Relaxed structures from a DFT study of an O vacancy near the interface of amorphous SiO2 on β-Ga2O3(-201)

They can include metastable forms and reference structures, such as a clean host or a free molecule. Learned potentials proposed many of the starting structures, and made any amorphous part.

A reaction's end (Ga60HO155Si33, charge +1), relaxed in HSE06:
249
Lattice="10.5862 0 0 0.3246 10.5813 0 0 0 27.0751" pbc="T T T"
Ga 4.11 6.847 0.294
Ga 8.003 0.613 0.359
Ga 10.27 2.915 0.644
Ga 1.761 4.786 0.682
O 9.783 1.136 0.839
O 3.512 5.187 0.848
O 5.825 7.194 0.908
O 8.056 9.422 0.902
O 8.976 6.552 1.05
O 1.431 3.053 1.119
O 2.074 0.343 1.212
Ga 6.386 8.857 1.306
O 10.767 8.903 1.264
O 6.956 1.657 1.411
O 3.049 8.017 1.38
O 4.126 2.402 1.484
O 6.301 4.497 1.469
O 5.151 10.13 1.527
O 9.083 3.876 1.592
O 0.844 5.995 1.696
Ga 4.563 4.112 2.208
Ga 0.158 0.103 2.266
Ga 5.329 1.235 2.325
Ga 7.449 3.253 2.293
Ga 6.588 6.127 2.329
Ga 9.041 8.487 2.273
Ga 2.483 2.119 2.399
Ga 1.493 7.57 2.411
Ga 3.531 9.632 2.398
Ga 9.699 5.486 2.53
O 7.204 8.028 2.972
O 0.793 1.546 3.306
O 1.715 9.333 3.322
O 9.535 10.08 3.261
O 2.986 3.702 3.399
O 5.085 5.703 3.388
O 10.04 7.309 3.415
O 3.488 0.765 3.454
O 5.795 2.893 3.456
O 7.962 5.351 3.451
O 6.368 0.133 3.647
O 8.534 2.305 3.67
O 10.719 4.409 3.745
O 4.535 8.57 3.679
O 2.319 6.565 3.793
Ga 8.041 0.627 4.158
Ga 10.236 2.706 4.184
Ga 1.849 4.845 4.215
Ga 4.047 6.9 4.244
Ga 6.196 9.072 4.239
Ga 1.561 9.434 5.207
Ga 3.435 0.948 5.29
Ga 5.619 3.089 5.256
Ga 7.796 5.234 5.283
Ga 9.954 7.332 5.273
O 3.227 9.859 5.849
O 5.108 1.426 5.884
O 7.297 3.572 5.881
O 9.475 5.67 5.902
O 1.039 7.793 5.857
O 0.079 0.043 6.019
O 7.911 0.727 6.049
O 6.613 6.415 6.043
O 8.755 8.52 6.007
O 2.288 2.146 6.093
O 10.121 2.821 6.069
O 4.471 4.258 6.095
O 1.702 4.928 6.09
O 3.871 7.042 6.097
O 6.039 9.173 6.07
Ga 9.415 10.05 7.022
Ga 6.121 0.371 7.105
Ga 0.721 1.567 7.063
Ga 8.328 2.467 7.058
Ga 2.917 3.682 7.095
Ga 10.537 4.559 7.087
Ga 5.074 5.805 7.08
Ga 2.1 6.686 7.059
Ga 7.223 7.94 7.083
Ga 4.252 8.813 7.094
O 9.517 1.236 8.084
O 3.292 5.432 8.103
O 0.56 6.097 8.119
O 5.466 7.569 8.085
O 2.703 8.216 8.103
O 7.629 9.695 8.076
O 4.878 10.364 8.104
O 6.798 1.892 8.176
O 1.136 3.335 8.152
O 8.981 3.958 8.161
O 1.709 0.509 8.332
O 8.263 6.848 8.308
O 10.419 8.979 8.272
O 3.929 2.638 8.398
O 6.101 4.751 8.35
Ga 9.964 7.293 8.815
Ga 1.531 9.405 8.845
Ga 3.397 0.951 8.935
Ga 5.615 3.078 8.942
Ga 7.804 5.165 8.853
Ga 9.364 1.366 9.916
Ga 3.125 5.577 9.93
Ga 5.292 7.72 9.926
Ga 7.443 9.844 9.929
Ga 1.002 3.436 10.008
O 7.006 8.125 10.426
O 9.147 10.294 10.431
O 4.807 6.023 10.467
O 0.415 1.813 10.591
O 2.671 3.932 10.631
O 2.046 6.817 10.732
O 9.842 7.324 10.681
O 4.209 8.951 10.673
O 1.331 9.453 10.693
O 5.98 0.385 10.806
O 3.158 1.157 10.76
O 5.599 3.28 10.846
O 7.687 5.201 10.754
O 10.426 4.614 10.898
O 8.311 2.337 11.273
Ga 5.827 4.999 11.645
Ga 8.029 7.073 11.599
Ga 10.237 9.203 11.599
Ga 0.547 6.216 11.678
Ga 2.722 8.396 11.719
Ga 1.49 0.705 11.897
Ga 3.537 2.752 11.896
Ga 8.88 4.168 11.911
Ga 6.442 1.817 11.956
Ga 4.685 10.452 11.951
O 8.689 8.66 12.481
O 10.391 0.194 12.643
O 6.403 6.46 12.606
O 2.961 10.024 12.674
O 4.769 1.633 12.763
O 0.716 7.857 12.832
Ga 9.134 1.436 12.936
O 1.955 2.325 12.89
O 8.969 5.934 12.924
O 4.223 4.444 12.983
O 1.485 5.173 12.989
O 3.695 7.289 12.952
O 5.728 9.382 13.17
O 7.494 0.752 13.319
O 9.713 3.134 13.31
Ga 7.504 9.516 13.544
Ga 0.881 3.56 13.707
H 4.704 4.026 13.728
Ga 5.426 7.639 13.704
Ga 3.023 5.854 13.765
Si 8.392 6.528 14.412
O 7.378 7.822 14.496
Si 0.528 7.872 14.459
Si 6.973 3.804 14.73
O 1.653 6.831 15.046
O 9.765 7.181 15.025
O 0.827 9.361 14.952
O 7.764 5.222 15.147
O 5.42 3.947 15.436
O 0.73 4.185 15.419
O 4.778 7.232 15.357
O 9.223 0.378 15.631
O 7.606 2.53 15.571
O 3.112 5.155 15.707
Si 1.462 5.473 15.985
Si 0.448 10.421 16.113
O 1.115 1.117 16.303
Si 8.067 1.246 16.421
O 3.183 2.782 16.424
Si 4.157 4.06 16.438
Si 4.822 7.996 16.747
O 3.868 9.327 16.836
O 6.831 0.307 16.895
O 6.348 8.446 17.116
Si 2.089 1.973 17.306
O 0.878 5.946 17.37
O 0.481 9.519 17.436
O 8.87 1.69 17.737
O 4.495 4.524 17.947
O 4.228 7.078 17.958
Si 6.721 9.746 17.998
O 3.02 1.025 18.189
O 8.093 4.133 18.196
O 1.272 2.918 18.337
Si 3.783 10.075 18.285
O 9.11 6.422 18.736
Si 4.859 5.875 18.818
O 6.454 6.106 18.816
Si 10.723 6.262 18.783
O 5.332 10.075 18.818
Si 8.421 2.714 18.883
Si 0.963 9.189 18.946
O 7.958 9.482 19.015
Si 7.877 5.444 19.122
O 2.55 9.431 19.138
O 0.736 7.641 19.308
O 7.044 2.201 19.57
Si 0.596 3.423 19.736
O 0.523 5.035 19.731
O 10.511 10.077 19.824
O 9.693 2.811 19.868
O 4.284 5.874 20.324
Si 8.966 9.772 20.263
O 7.87 4.948 20.655
O 8.066 0.432 21.094
Si 6.912 1.543 21.055
O 1.391 3.046 21.06
O 5.459 0.874 21.265
O 9.078 8.541 21.307
O 3.293 10.28 21.719
Si 4.374 5.577 21.937
Si 7.274 4.329 22.034
O 7.299 2.712 22.094
Si 4.114 0.81 22.159
O 3.525 2.293 22.178
O 5.712 4.706 22.166
Si 2.322 3.332 22.343
O 3.01 4.792 22.337
O 0.866 8.792 22.53
Si 9.808 8.647 22.758
Si 2.146 9.776 22.813
O 4.505 6.866 22.91
O 8.243 4.903 23.179
O 1.178 0.585 23.292
O 9.261 9.993 23.494
O 9.31 7.332 23.561
O 4.541 0.501 23.683
O 1.452 3.096 23.714
O 3.045 9.186 24.014
Si 8.257 6.215 24.123
O 6.724 6.646 24.242
Si 0.909 1.72 24.382
Si 5.211 7.174 24.369
O 5.506 8.755 24.646
Si 4.386 9.886 24.634
O 9.918 1.599 24.726
Si 8.986 0.246 24.875
O 7.673 0.732 25.647
O 8.708 5.805 25.602
O 4.282 6.664 25.573
O 1.656 1.427 25.805
O 9.915 9.714 25.911
O 4.068 10.468 26.113
O 0.222 7.24 26.304
O 1.792 9.379 26.328
Si 2.249 0.172 26.654
O 10.707 4.649 26.714
Si 0.359 8.79 26.686
Si 9.78 6.051 26.757
